Relaxed structures from a DFT study of Hf(NMe2)4 adsorbed on aminated monoclinic HfO2(001), with 3.8 bridging NH2 and 3.8 bridging OH per nm²

They can include metastable forms and reference structures, such as a clean host or a free molecule. Learned potentials proposed many of the starting structures, and made any amorphous part.

A slab (C8H48Hf33N12O64), relaxed in r2SCAN+rVV10 with the first 40 atoms held:
165
Lattice="10.179 0 0 0 10.3684 0 0 0 36" pbc="T T F"
H 4.284 1.05 5.001
H 9.373 1.047 5
H 4.287 6.232 5
H 9.374 6.232 5.001
H 3.098 2.048 5.49
H 8.188 2.046 5.488
H 3.101 7.231 5.486
H 8.187 7.23 5.488
N 3.767 1.36 5.815
N 8.857 1.359 5.814
N 3.769 6.543 5.813
N 8.856 6.543 5.814
O 4.429 3.962 6.258
O 9.518 3.962 6.258
O 4.428 9.146 6.258
O 9.518 9.146 6.258
H 0.518 0.019 6.366
H 5.608 0.019 6.365
H 0.519 5.203 6.365
H 5.607 5.203 6.369
O 1.145 0.739 6.639
O 6.234 0.739 6.64
O 1.146 5.925 6.638
O 6.234 5.923 6.642
Hf 2.993 4.974 7.156
Hf 8.082 4.974 7.157
Hf 2.992 10.159 7.157
Hf 8.082 10.158 7.157
Hf 5.071 2.413 7.383
Hf 10.161 2.412 7.382
Hf 5.071 7.597 7.383
Hf 10.16 7.596 7.383
O 1.775 3.385 7.637
O 6.864 3.384 7.637
O 1.775 8.568 7.637
O 6.864 8.569 7.637
O 3.574 1.24 8.471
O 8.664 1.239 8.471
O 3.574 6.424 8.47
O 8.663 6.423 8.471
O 4.041 3.897 8.765
O 9.126 3.896 8.775
O 4.044 9.081 8.768
O 9.126 9.084 8.781
O 0.776 1.692 9.332
O 5.875 1.693 9.334
O 0.781 6.875 9.329
O 5.868 6.882 9.331
Hf 2.465 2.772 9.646
Hf 2.465 7.961 9.65
Hf 7.559 2.774 9.663
Hf 7.548 7.968 9.664
Hf 4.719 0.211 10.111
Hf 9.779 0.227 10.118
Hf 4.696 5.404 10.1
Hf 9.782 5.409 10.11
O 1.314 4.298 10.359
O 6.416 4.303 10.355
O 1.317 9.493 10.35
O 6.43 9.494 10.383
O 3.14 1.328 11.03
O 3.128 6.514 11.037
O 8.211 6.523 11.046
O 8.204 1.334 11.089
O 3.617 3.837 11.302
O 8.714 3.828 11.338
O 3.629 9.018 11.308
O 8.719 9.037 11.349
O 5.432 0.846 12.034
O 0.333 0.866 12.024
O 0.327 6.047 12.014
O 5.427 6.034 12.007
Hf 2.042 4.942 12.25
Hf 2.051 10.124 12.245
Hf 7.152 4.948 12.253
Hf 7.176 10.146 12.328
Hf 4.274 2.393 12.679
Hf 4.3 7.582 12.696
Hf 9.377 7.608 12.726
Hf 9.358 2.382 12.762
O 0.87 3.466 13.037
O 5.981 3.453 13.007
O 0.918 8.616 12.994
O 6.023 8.618 12.998
O 2.7 1.273 13.565
O 2.715 6.453 13.587
O 7.809 6.455 13.604
O 7.78 1.284 13.735
O 3.186 3.934 13.856
O 8.25 3.939 13.899
O 3.194 9.107 13.853
O 8.324 9.152 13.964
O 4.934 1.828 14.704
O 4.962 7.009 14.725
O 10.062 6.979 14.74
O 10.038 1.84 14.79
Hf 1.697 7.914 14.948
Hf 6.79 7.927 14.949
Hf 1.696 2.741 14.961
Hf 6.693 2.784 14.955
Hf 3.766 0.189 15.16
Hf 3.753 5.396 15.182
Hf 8.851 5.389 15.194
Hf 8.886 0.257 15.469
O 5.635 4.496 15.612
O 0.552 9.592 15.605
O 5.614 9.614 15.591
O 0.518 4.452 15.706
H 6.26 5.211 15.933
H 1.163 10.296 15.948
H 6.207 10.337 15.929
H 1.151 5.169 15.984
O 2.351 1.186 16.059
O 2.326 6.392 16.12
O 7.414 6.358 16.127
O 7.179 1.212 16.261
N 2.998 3.791 16.478
N 7.997 8.92 16.548
N 3.015 8.986 16.512
N 8.053 3.737 16.57
H 3.726 3.148 16.782
H 8.918 3.269 16.826
H 8.695 8.23 16.806
H 3.671 8.278 16.821
H 2.512 4.095 17.314
H 2.505 9.284 17.336
H 0.327 2.698 17.356
H 7.727 4.265 17.373
H 7.499 9.132 17.406
N 9.463 0.853 17.708
H 1.341 1.375 17.888
C 0.354 1.82 18.008
H 5.343 9.602 17.995
H 0.569 9.605 18.245
Hf 7.311 1.72 18.31
H 4.525 4.638 18.261
N 5.435 2.719 18.431
H 4.144 1.032 18.49
H 6.257 4.666 18.589
H 9.044 9.34 18.646
C 9.821 10.094 18.585
H 9.634 4.265 18.692
H 3.338 2.561 18.771
C 5.335 4.119 18.797
C 4.271 2.013 18.953
H 0.265 2.176 19.04
H 6.149 8.398 19.007
C 5.748 9.425 18.993
N 6.768 0.027 19.337
H 10.012 0.08 19.608
N 8.187 3.049 19.636
C 9.084 4.181 19.629
H 4.907 9.449 19.703
H 8.534 5.126 19.781
H 5.124 4.241 19.871
H 4.333 1.858 20.046
H 9.83 4.121 20.437
H 7.729 9.075 20.68
C 7.306 10.091 20.651
H 8.103 0.414 20.925
H 6.655 2.296 20.893
C 7.479 3.017 20.909
H 7.044 3.996 21.151
H 6.528 10.142 21.428
H 8.146 2.739 21.739

A slab (C8H48Hf33N12O64), relaxed in r2SCAN+rVV10 with the first 40 atoms held:
165
Lattice="10.179 0 0 0 10.3684 0 0 0 36" pbc="T T F"
H 4.284 1.05 5.001
H 9.373 1.047 5
H 4.287 6.232 5
H 9.374 6.232 5.001
H 3.098 2.048 5.49
H 8.188 2.046 5.488
H 3.101 7.231 5.486
H 8.187 7.23 5.488
N 3.767 1.36 5.815
N 8.857 1.359 5.814
N 3.769 6.543 5.813
N 8.856 6.543 5.814
O 4.429 3.962 6.258
O 9.518 3.962 6.258
O 4.428 9.146 6.258
O 9.518 9.146 6.258
H 0.518 0.019 6.366
H 5.608 0.019 6.365
H 0.519 5.203 6.365
H 5.607 5.203 6.369
O 1.145 0.739 6.639
O 6.234 0.739 6.64
O 1.146 5.925 6.638
O 6.234 5.923 6.642
Hf 2.993 4.974 7.156
Hf 8.082 4.974 7.157
Hf 2.992 10.159 7.157
Hf 8.082 10.158 7.157
Hf 5.071 2.413 7.383
Hf 10.161 2.412 7.382
Hf 5.071 7.597 7.383
Hf 10.16 7.596 7.383
O 1.775 3.385 7.637
O 6.864 3.384 7.637
O 1.775 8.568 7.637
O 6.864 8.569 7.637
O 3.574 1.24 8.471
O 8.664 1.239 8.471
O 3.574 6.424 8.47
O 8.663 6.423 8.471
O 4.04 3.896 8.767
O 9.127 3.896 8.771
O 4.046 9.083 8.766
O 9.126 9.084 8.778
O 0.772 1.701 9.338
O 5.874 1.692 9.334
O 0.777 6.883 9.335
O 5.868 6.88 9.331
Hf 2.467 2.771 9.65
Hf 2.465 7.963 9.649
Hf 7.559 2.773 9.66
Hf 7.549 7.967 9.661
Hf 4.714 0.214 10.113
Hf 9.782 0.224 10.118
Hf 4.696 5.404 10.101
Hf 9.784 5.405 10.107
O 1.326 4.307 10.349
O 1.328 9.509 10.337
O 6.413 4.298 10.357
O 6.426 9.495 10.381
O 3.137 1.328 11.043
O 3.127 6.512 11.036
O 8.215 6.521 11.041
O 8.203 1.333 11.091
O 3.624 3.831 11.314
O 8.716 3.824 11.324
O 3.631 9.017 11.3
O 8.715 9.033 11.338
O 0.325 0.847 12.033
O 5.431 0.854 12.038
O 0.316 6.022 12.022
O 5.427 6.035 12.004
Hf 2.043 4.936 12.248
Hf 7.151 4.945 12.25
Hf 2.057 10.128 12.244
Hf 7.171 10.146 12.315
Hf 4.282 2.398 12.704
Hf 4.296 7.582 12.69
Hf 9.377 7.601 12.713
Hf 9.362 2.386 12.752
O 0.94 8.581 12.939
O 0.892 3.432 13.006
O 5.983 3.456 13.027
O 6.013 8.626 12.994
O 2.702 1.275 13.595
O 2.719 6.445 13.579
O 7.793 6.465 13.59
O 7.776 1.279 13.743
O 3.203 9.121 13.843
O 3.183 3.93 13.875
O 8.266 3.945 13.873
O 8.317 9.158 13.941
O 4.951 7.011 14.72
O 10.049 7.016 14.731
O 4.95 1.829 14.758
O 10.026 1.85 14.781
Hf 1.701 7.905 14.908
Hf 6.776 7.942 14.937
Hf 1.679 2.749 14.965
Hf 6.743 2.771 14.97
Hf 3.745 0.204 15.183
Hf 3.753 5.391 15.19
Hf 8.831 5.414 15.186
Hf 8.877 0.24 15.423
O 0.573 9.625 15.481
O 0.52 4.476 15.618
O 5.622 4.479 15.633
O 5.608 9.631 15.617
H 1.146 5.191 15.921
H 6.249 5.199 15.936
H 1.157 10.312 15.892
H 6.194 10.33 15.998
O 2.34 1.216 16.12
O 2.312 6.388 16.105
O 7.386 6.401 16.111
O 7.29 1.236 16.354
N 2.95 3.826 16.519
N 8.065 3.831 16.477
N 2.99 8.961 16.468
N 8.003 8.94 16.565
H 8.796 3.172 16.706
H 3.68 8.273 16.742
H 3.579 3.106 16.847
H 8.626 8.199 16.863
H 0.21 2.647 17.104
H 2.446 4.166 17.33
H 7.325 9.063 17.323
H 2.487 9.212 17.309
H 7.585 4.02 17.35
N 9.665 0.725 17.702
H 5.13 2.239 17.672
H 0.129 9.07 17.754
C 0.13 2.02 17.992
H 5.256 3.956 18.051
C 0.22 9.982 18.34
H 1.15 1.89 18.362
H 1.285 10.229 18.411
C 5.341 2.949 18.483
H 4.495 0.311 18.588
Hf 7.629 0.967 18.564
H 9.766 2.622 18.742
H 4.43 8.928 18.788
N 6.646 2.703 19.044
N 6.359 9.758 18.955
H 6.471 7.644 19.09
C 4.928 9.842 19.14
H 4.533 2.841 19.228
H 10.046 9.767 19.354
H 7.034 4.729 19.52
H 7.964 8.502 19.505
C 6.874 8.548 19.575
C 6.994 3.734 19.997
H 4.655 9.965 20.202
H 0.43 1.256 20.342
H 7.967 3.528 20.442
N 8.518 0.956 20.453
H 6.612 8.499 20.642
H 6.255 3.805 20.81
H 6.525 0.714 21.134
C 9.801 1.208 21.067
C 7.533 0.862 21.524
H 9.803 2.159 21.627
H 10.06 0.421 21.794
H 7.517 1.776 22.138
H 7.76 0.025 22.201

A slab (C8H48Hf33N12O64), relaxed in r2SCAN+rVV10 with the first 40 atoms held:
165
Lattice="10.179 0 0 0 10.3684 0 0 0 36" pbc="T T F"
H 4.284 1.05 5.001
H 9.373 1.047 5
H 4.287 6.232 5
H 9.374 6.232 5.001
H 3.098 2.048 5.49
H 8.188 2.046 5.488
H 3.101 7.231 5.486
H 8.187 7.23 5.488
N 3.767 1.36 5.815
N 8.857 1.359 5.814
N 3.769 6.543 5.813
N 8.856 6.543 5.814
O 4.429 3.962 6.258
O 9.518 3.962 6.258
O 4.428 9.146 6.258
O 9.518 9.146 6.258
H 0.518 0.019 6.366
H 5.608 0.019 6.365
H 0.519 5.203 6.365
H 5.607 5.203 6.369
O 1.145 0.739 6.639
O 6.234 0.739 6.64
O 1.146 5.925 6.638
O 6.234 5.923 6.642
Hf 2.993 4.974 7.156
Hf 8.082 4.974 7.157
Hf 2.992 10.159 7.157
Hf 8.082 10.158 7.157
Hf 5.071 2.413 7.383
Hf 10.161 2.412 7.382
Hf 5.071 7.597 7.383
Hf 10.16 7.596 7.383
O 1.775 3.385 7.637
O 6.864 3.384 7.637
O 1.775 8.568 7.637
O 6.864 8.569 7.637
O 3.574 1.24 8.471
O 8.664 1.239 8.471
O 3.574 6.424 8.47
O 8.663 6.423 8.471
O 4.04 3.895 8.767
O 9.127 3.896 8.769
O 4.046 9.083 8.767
O 9.124 9.084 8.783
O 0.772 1.7 9.339
O 5.877 1.688 9.33
O 0.778 6.883 9.334
O 5.87 6.877 9.326
Hf 2.466 2.771 9.649
Hf 2.465 7.964 9.65
Hf 7.56 2.773 9.659
Hf 7.546 7.968 9.662
Hf 4.717 0.214 10.113
Hf 9.783 0.224 10.121
Hf 4.694 5.405 10.1
Hf 9.785 5.406 10.105
O 1.325 4.308 10.35
O 1.328 9.508 10.339
O 6.408 4.293 10.358
O 6.424 9.489 10.391
O 3.14 1.327 11.04
O 3.125 6.512 11.035
O 8.216 6.524 11.04
O 8.203 1.333 11.093
O 3.62 3.833 11.315
O 8.714 3.824 11.316
O 3.634 9.016 11.304
O 8.714 9.04 11.355
O 0.329 0.849 12.032
O 5.439 0.863 12.033
O 0.316 6.026 12.021
O 5.432 6.047 11.994
Hf 2.043 4.939 12.249
Hf 7.153 4.951 12.242
Hf 2.062 10.129 12.246
Hf 7.168 10.142 12.331
Hf 4.277 2.394 12.702
Hf 9.356 2.382 12.746
Hf 4.3 7.582 12.694
Hf 9.377 7.604 12.718
O 0.942 8.584 12.941
O 0.884 3.436 13.006
O 5.963 3.485 13.04
O 6.014 8.626 13.011
O 2.704 1.276 13.588
O 2.73 6.444 13.579
O 7.789 6.468 13.59
O 7.77 1.276 13.744
O 3.175 3.93 13.879
O 8.263 3.947 13.851
O 3.209 9.125 13.851
O 8.313 9.152 13.983
O 4.943 1.824 14.739
O 4.968 6.981 14.727
O 10.059 7.003 14.717
O 10.009 1.852 14.78
Hf 6.739 2.775 14.949
Hf 1.703 7.892 14.897
Hf 1.66 2.755 14.96
Hf 6.777 7.937 14.959
Hf 3.732 0.212 15.2
Hf 3.761 5.373 15.203
Hf 8.838 5.417 15.17
Hf 8.876 0.25 15.465
O 0.547 9.592 15.506
O 0.524 4.465 15.639
O 5.598 9.614 15.61
O 5.615 4.44 15.72
H 1.156 5.183 15.925
H 1.145 10.293 15.879
H 6.248 5.146 16.02
H 6.161 10.297 16.042
O 2.266 1.192 16.08
O 2.306 6.358 16.096
O 7.421 6.4 16.125
O 7.285 1.269 16.359
N 8.117 3.797 16.408
N 2.983 8.907 16.448
H 8.886 3.14 16.452
N 2.962 3.8 16.535
N 7.95 8.961 16.641
H 3.712 8.238 16.672
H 3.607 3.103 16.883
H 8.568 8.223 16.96
H 4.976 1.684 17.255
H 2.447 4.147 17.336
H 2.471 9.056 17.308
H 7.766 3.893 17.357
H 7.276 9.098 17.394
H 3.967 0.226 17.532
N 9.647 0.748 17.711
H 1.104 2.114 17.726
C 4.615 0.976 18.008
H 9.713 2.898 17.953
H 0.057 9.085 17.985
H 1.369 10.282 18.001
C 0.109 1.998 18.169
C 0.333 10.09 18.299
H 5.375 3.379 18.514
Hf 7.59 1.172 18.56
N 5.703 0.34 18.694
H 3.935 1.53 18.68
H 6.297 4.859 18.765
H 4.676 8.875 18.955
C 6.097 3.856 19.177
H 0.257 1.961 19.259
N 7.317 3.077 19.295
H 0.302 10.144 19.391
H 8.649 8.621 19.485
C 5.185 9.657 19.543
H 8.652 4.703 19.602
C 8.274 3.801 20.112
H 5.985 9.186 20.108
H 5.614 3.999 20.156
N 8.121 0.139 20.273
H 4.445 10.045 20.261
H 9.129 3.179 20.375
C 8.504 9.122 20.443
H 7.732 8.559 20.992
H 9.434 9.011 21.024
H 7.812 4.134 21.052
H 7.4 1.714 21.478
C 7.745 0.684 21.568
H 6.933 0.1 22.029
H 8.592 0.666 22.272

A slab (C8H48Hf33N12O64), relaxed in r2SCAN+rVV10 with the first 40 atoms held:
165
Lattice="10.179 0 0 0 10.3684 0 0 0 36" pbc="T T F"
H 4.284 1.05 5.001
H 9.373 1.047 5
H 4.287 6.232 5
H 9.374 6.232 5.001
H 3.098 2.048 5.49
H 8.188 2.046 5.488
H 3.101 7.231 5.486
H 8.187 7.23 5.488
N 3.767 1.36 5.815
N 8.857 1.359 5.814
N 3.769 6.543 5.813
N 8.856 6.543 5.814
O 4.429 3.962 6.258
O 9.518 3.962 6.258
O 4.428 9.146 6.258
O 9.518 9.146 6.258
H 0.518 0.019 6.366
H 5.608 0.019 6.365
H 0.519 5.203 6.365
H 5.607 5.203 6.369
O 1.145 0.739 6.639
O 6.234 0.739 6.64
O 1.146 5.925 6.638
O 6.234 5.923 6.642
Hf 2.993 4.974 7.156
Hf 8.082 4.974 7.157
Hf 2.992 10.159 7.157
Hf 8.082 10.158 7.157
Hf 5.071 2.413 7.383
Hf 10.161 2.412 7.382
Hf 5.071 7.597 7.383
Hf 10.16 7.596 7.383
O 1.775 3.385 7.637
O 6.864 3.384 7.637
O 1.775 8.568 7.637
O 6.864 8.569 7.637
O 3.574 1.24 8.471
O 8.664 1.239 8.471
O 3.574 6.424 8.47
O 8.663 6.423 8.471
O 4.039 3.898 8.774
O 9.128 3.897 8.775
O 4.038 9.082 8.774
O 9.128 9.081 8.775
O 0.783 1.69 9.327
O 5.872 1.69 9.328
O 0.782 6.874 9.327
O 5.872 6.875 9.328
Hf 2.464 2.776 9.656
Hf 7.553 2.776 9.658
Hf 2.464 7.96 9.656
Hf 7.553 7.961 9.658
Hf 4.698 0.223 10.11
Hf 9.787 0.223 10.11
Hf 4.699 5.407 10.11
Hf 9.787 5.407 10.11
O 1.32 4.299 10.369
O 6.41 4.299 10.371
O 1.32 9.485 10.367
O 6.41 9.484 10.37
O 3.128 1.334 11.046
O 8.217 1.334 11.047
O 3.129 6.518 11.046
O 8.217 6.518 11.048
O 3.625 3.84 11.331
O 8.714 3.84 11.333
O 3.625 9.024 11.331
O 8.714 9.025 11.331
O 0.339 0.87 12.014
O 5.431 0.871 12.015
O 0.34 6.053 12.012
O 5.431 6.055 12.014
Hf 2.056 4.949 12.268
Hf 7.148 4.951 12.271
Hf 2.055 10.132 12.267
Hf 7.148 10.136 12.27
Hf 4.287 2.402 12.72
Hf 9.377 2.403 12.723
Hf 4.289 7.586 12.721
Hf 9.377 7.586 12.72
O 0.894 3.466 13.034
O 5.981 3.471 13.037
O 0.895 8.647 13.028
O 5.984 8.652 13.034
O 2.708 1.276 13.61
O 7.8 1.282 13.613
O 2.712 6.46 13.61
O 7.798 6.465 13.617
O 3.188 3.939 13.902
O 8.279 3.945 13.905
O 3.187 9.121 13.9
O 8.281 9.13 13.902
O 10.055 6.997 14.743
O 4.957 1.821 14.75
O 10.051 1.819 14.756
O 4.963 7.001 14.754
Hf 1.681 2.757 14.985
Hf 6.765 2.76 14.984
Hf 1.68 7.937 14.982
Hf 6.769 7.946 14.987
Hf 3.752 0.211 15.221
Hf 8.839 0.214 15.234
Hf 3.756 5.395 15.227
Hf 8.839 5.405 15.236
O 0.525 4.447 15.687
O 5.615 4.451 15.704
O 0.525 9.629 15.676
O 5.611 9.64 15.679
H 1.145 5.162 15.989
H 6.238 5.171 15.994
H 1.144 10.341 15.983
H 6.235 10.363 15.97
O 2.323 1.224 16.139
O 7.375 1.216 16.131
O 2.324 6.408 16.137
O 7.395 6.411 16.146
N 2.98 3.821 16.562
N 8.077 3.814 16.556
N 2.978 9.007 16.56
N 8.066 9.014 16.555
H 3.64 3.125 16.888
H 8.766 3.136 16.859
H 3.633 8.306 16.889
H 8.714 8.311 16.894
H 2.454 4.127 17.373
H 7.561 4.093 17.383
H 2.458 9.323 17.371
H 7.537 9.326 17.366
H 9.886 6.447 17.547
H 0.374 1.403 17.622
H 8.833 1.229 18.076
H 0.777 7.749 18.1
H 5.305 9.416 18.288
C 0.147 6.927 18.444
C 9.849 1.339 18.469
H 6.263 1.284 18.885
H 0.797 6.165 18.901
H 9.899 2.314 18.986
H 7.888 5.874 18.953
H 6.058 7.966 18.963
H 2.099 0.425 19.088
C 5.767 8.995 19.193
N 0.006 0.24 19.347
N 9.305 7.395 19.338
N 6.917 9.769 19.609
C 6.583 0.797 19.82
C 8.44 6.323 19.793
C 1.344 0.376 19.888
H 4.991 8.968 19.973
Hf 8.837 9.243 20.042
H 7.453 1.356 20.191
H 9.008 5.526 20.296
H 1.454 1.292 20.489
H 7.702 6.698 20.513
H 1.591 9.896 20.533
H 5.779 0.918 20.561
H 0.52 7.816 21.94
N 9.043 9.102 22.067
H 7.406 10.321 22.563
C 10.101 8.339 22.693
C 8.205 9.756 23.048
H 0.601 8.979 23.277
H 9.701 7.579 23.382
H 8.779 0.087 23.675
H 7.731 9.03 23.727

A slab (C8H48Hf33N12O64), relaxed in r2SCAN+rVV10 with the first 40 atoms held:
165
Lattice="10.179 0 0 0 10.3684 0 0 0 36" pbc="T T F"
H 4.284 1.05 5.001
H 9.373 1.047 5
H 4.287 6.232 5
H 9.374 6.232 5.001
H 3.098 2.048 5.49
H 8.188 2.046 5.488
H 3.101 7.231 5.486
H 8.187 7.23 5.488
N 3.767 1.36 5.815
N 8.857 1.359 5.814
N 3.769 6.543 5.813
N 8.856 6.543 5.814
O 4.429 3.962 6.258
O 9.518 3.962 6.258
O 4.428 9.146 6.258
O 9.518 9.146 6.258
H 0.518 0.019 6.366
H 5.608 0.019 6.365
H 0.519 5.203 6.365
H 5.607 5.203 6.369
O 1.145 0.739 6.639
O 6.234 0.739 6.64
O 1.146 5.925 6.638
O 6.234 5.923 6.642
Hf 2.993 4.974 7.156
Hf 8.082 4.974 7.157
Hf 2.992 10.159 7.157
Hf 8.082 10.158 7.157
Hf 5.071 2.413 7.383
Hf 10.161 2.412 7.382
Hf 5.071 7.597 7.383
Hf 10.16 7.596 7.383
O 1.775 3.385 7.637
O 6.864 3.384 7.637
O 1.775 8.568 7.637
O 6.864 8.569 7.637
O 3.574 1.24 8.471
O 8.664 1.239 8.471
O 3.574 6.424 8.47
O 8.663 6.423 8.471
O 4.038 3.891 8.769
O 9.127 3.897 8.774
O 4.045 9.084 8.766
O 9.125 9.082 8.788
O 0.776 1.694 9.333
O 5.873 1.696 9.331
O 0.78 6.877 9.327
O 5.87 6.881 9.326
Hf 2.46 7.969 9.645
Hf 2.465 2.771 9.655
Hf 7.559 2.772 9.659
Hf 7.546 7.968 9.665
Hf 4.712 0.219 10.107
Hf 9.786 0.227 10.125
Hf 4.703 5.398 10.096
Hf 9.781 5.412 10.106
O 1.318 4.301 10.358
O 6.418 4.293 10.357
O 1.317 9.497 10.355
O 6.438 9.514 10.366
O 3.143 1.333 11.04
O 3.124 6.513 11.031
O 8.221 6.529 11.04
O 8.205 1.338 11.09
O 3.625 3.837 11.327
O 8.72 3.834 11.337
O 3.619 9.025 11.296
O 8.717 9.044 11.378
O 0.339 0.87 12.026
O 5.438 0.862 12.031
O 0.328 6.048 12.012
O 5.434 6.035 11.976
Hf 2.032 4.922 12.259
Hf 7.157 4.944 12.262
Hf 2.069 10.147 12.26
Hf 7.163 10.156 12.308
Hf 4.25 7.546 12.648
Hf 4.301 2.405 12.721
Hf 9.39 7.596 12.733
Hf 9.369 2.4 12.756
O 5.989 8.611 12.922
O 0.901 3.426 13.02
O 0.919 8.643 13
O 5.993 3.479 13.052
O 2.752 1.263 13.599
O 2.68 6.437 13.581
O 7.808 6.448 13.587
O 7.79 1.284 13.722
O 3.182 3.912 13.893
O 8.29 3.954 13.92
O 3.224 9.102 13.859
O 8.263 9.145 14.022
O 4.951 6.905 14.606
O 10.084 7.022 14.728
O 5.004 1.835 14.761
O 10.063 1.8 14.771
Hf 1.714 7.949 14.945
Hf 6.627 7.982 14.859
Hf 1.705 2.708 14.989
Hf 6.786 2.788 15.013
Hf 3.891 0.148 15.202
Hf 3.728 5.371 15.195
Hf 8.816 5.498 15.22
Hf 8.858 0.252 15.372
O 0.504 4.459 15.616
O 5.639 9.496 15.635
O 0.573 9.639 15.622
O 5.618 4.491 15.693
H 1.119 5.159 15.94
H 1.195 10.346 15.938
H 6.207 5.196 16.036
O 2.43 1.198 16.106
O 2.346 6.422 16.122
O 7.456 6.653 16.149
O 7.448 1.332 16.348
N 8.072 3.934 16.527
N 3.03 8.985 16.528
N 2.953 3.822 16.558
H 8.812 3.267 16.714
H 3.578 3.112 16.916
H 3.635 8.243 16.858
H 7.706 8.529 17.123
N 8.379 9.289 17.108
H 9.256 8.806 17.285
H 2.483 9.293 17.32
H 7.609 4.089 17.414
H 2.442 4.193 17.35
H 5.593 9.604 17.424
H 5.412 2.657 17.715
H 1.026 2.714 18.027
H 1.708 0.511 18.201
N 9.869 1.077 18.176
H 0.575 9.52 18.284
H 4.281 0.871 18.385
H 9.538 3.17 18.427
N 5.761 9.726 18.435
Hf 7.811 0.655 18.488
H 5.907 4.16 18.491
C 0.747 0.178 18.61
C 0.127 2.413 18.58
H 6.722 7.842 18.64
C 5.735 3.085 18.668
H 4.957 7.802 18.838
C 4.606 0.053 19.027
C 5.866 8.387 19.033
N 6.904 2.405 19.157
H 3.761 9.739 19.159
H 4.886 3.022 19.37
H 0.835 0.165 19.709
H 0.392 2.435 19.651
H 9.364 8.606 19.704
H 4.88 0.462 20.001
H 7.8 4.124 20.014
H 5.99 8.484 20.111
C 7.458 3.114 20.296
N 8.052 10.127 20.353
C 8.842 8.938 20.602
H 8.314 2.58 20.715
H 8.211 8.099 20.941
H 6.718 3.242 21.102
H 6.666 0.946 21.402
H 9.596 9.1 21.389
C 7.317 0.087 21.556
H 6.687 9.614 21.895
H 7.992 0.32 22.395

The free adsorbate (C8H24HfN4), relaxed in r2SCAN+rVV10:
37
C8H24HfN4
Hf 0.007 -0.025 0.024
C -1.531 2.305 -1.164
N -1.6 0.897 -0.833
C -2.893 0.334 -1.15
H -0.56 2.724 -0.883
H -1.67 2.481 -2.242
H -2.304 2.887 -0.638
H -3.122 0.416 -2.223
H -3.704 0.844 -0.607
H -2.931 -0.724 -0.88
C 1.621 0.386 -2.596
N 1.442 -0.373 -1.378
C 2.362 -1.489 -1.301
H 1.467 -0.235 -3.492
H 0.91 1.215 -2.645
H 2.635 0.809 -2.665
H 2.198 -2.063 -0.386
H 3.41 -1.151 -1.301
H 2.244 -2.175 -2.154
C -0.145 1.762 2.388
N 0.791 1.219 1.424
C 2.127 1.736 1.611
H -1.155 1.372 2.213
H -0.205 2.86 2.33
H 0.132 1.502 3.421
H 2.803 1.317 0.864
H 2.155 2.833 1.517
H 2.522 1.489 2.607
C -0.942 -2.819 -0.037
N -0.542 -1.778 0.888
C -0.584 -2.217 2.263
H -0.874 -2.466 -1.074
H -0.3 -3.709 0.042
H -1.98 -3.145 0.129
H -0.27 -1.412 2.929
H -1.596 -2.529 2.56
H 0.082 -3.076 2.437
